Relaxed surfaces of Pd16S7 (I-43m)

Miller indices refer to the conventional cell with roughly a = 8.9 Å. A slab's termination, or an adsorbate's site, needn't be the most stable one. Unless it was free, the lattice is the bulk crystal's, which may come from another functional.

A (111) slab with O2H added as an adsorbate (HO2Pd64S28), relaxed in RPBE with the first 44 atoms held:
95
Lattice="12.9116 0 0 6.4558 11.1817 0 0 0 25.5707" pbc="T T F"
S 0 0 6.097
Pd 6.456 3.727 6.966
Pd 12.912 1.88 7.444
Pd 8.084 10.242 7.444
Pd 17.739 10.242 7.444
S 6.456 1.43 7.801
S 4.466 4.876 7.801
S 8.446 4.876 7.801
Pd 2.631 1.519 8.334
Pd 10.281 1.519 8.334
Pd 10.654 4.354 8.262
Pd 15.169 4.354 8.262
Pd 9.097 7.05 8.262
Pd 16.726 7.05 8.262
Pd 6.456 8.144 8.334
Pd 11.355 10.96 8.262
Pd 14.468 10.96 8.262
S 12.912 3.836 8.584
S 12.912 7.454 8.591
S 9.777 9.264 8.584
S 16.046 9.264 8.584
Pd 4.979 2.875 9.274
Pd 7.932 2.875 9.274
Pd 6.456 5.432 9.274
Pd 0 0 9.499
Pd 11.311 6.531 9.97
Pd 14.512 6.531 9.97
Pd 12.912 9.302 9.97
S 2.033 1.174 10.477
S 10.879 1.174 10.477
S 6.456 8.834 10.477
Pd 4.279 0.623 10.867
Pd 8.632 0.623 10.867
Pd 2.679 3.395 10.867
Pd 10.233 3.395 10.867
Pd 12.912 4.361 10.889
Pd 4.855 7.164 10.867
Pd 8.056 7.164 10.867
Pd 10.233 9.001 10.889
Pd 15.59 9.001 10.889
S 6.456 3.727 11.161
S 6.456 0 11.307
S 3.228 5.591 11.307
S 9.684 5.591 11.307
Pd 12.911 1.693 11.931
Pd 17.915 10.327 11.876
Pd 7.937 10.366 11.928
Pd 12.928 7.463 12.114
Pd 4.789 2.762 12.494
Pd 8.073 2.876 12.629
Pd 6.516 5.555 12.628
S 12.947 5.184 13.12
S 10.965 8.645 13.124
S 14.98 8.636 13.118
Pd 6.51 0.72 13.506
Pd 11.391 3.495 13.54
Pd 14.502 3.491 13.48
Pd 3.858 5.262 13.506
Pd 9.219 5.356 13.536
Pd 8.72 8.148 13.536
Pd 17.22 8.099 13.505
Pd 10.28 10.841 13.5
Pd 15.64 10.845 13.495
S 3.152 1.836 13.831
S 9.775 1.878 13.78
S 6.522 7.523 13.785
S 0.069 0.038 13.931
Pd 14.486 6.618 14.39
Pd 13.007 9.23 14.382
Pd 11.476 6.649 14.478
Pd 6.149 3.561 14.63
Pd 13.073 1.943 15.326
Pd 17.757 10.238 15.272
Pd 8.212 10.359 15.333
S 6.67 1.444 15.766
S 4.513 4.939 15.77
Pd 10.377 1.566 15.891
S 8.897 5.252 15.853
Pd 6.55 8.186 15.9
Pd 2.903 1.652 16.035
Pd 15.181 4.445 16.102
Pd 16.805 7.154 16.146
Pd 11.549 10.949 16.089
Pd 14.648 10.902 16.139
Pd 10.98 4.341 16.234
Pd 9.291 7.469 16.251
Pd 8.216 3.09 16.415
Pd 6.678 5.552 16.49
S 13.111 3.771 16.745
S 16.18 9.289 16.68
S 9.842 9.612 16.816
Pd 5.101 2.806 17.008
O 2.838 1.497 18.24
H 3.034 0.542 18.4
O 4.103 2.13 18.652
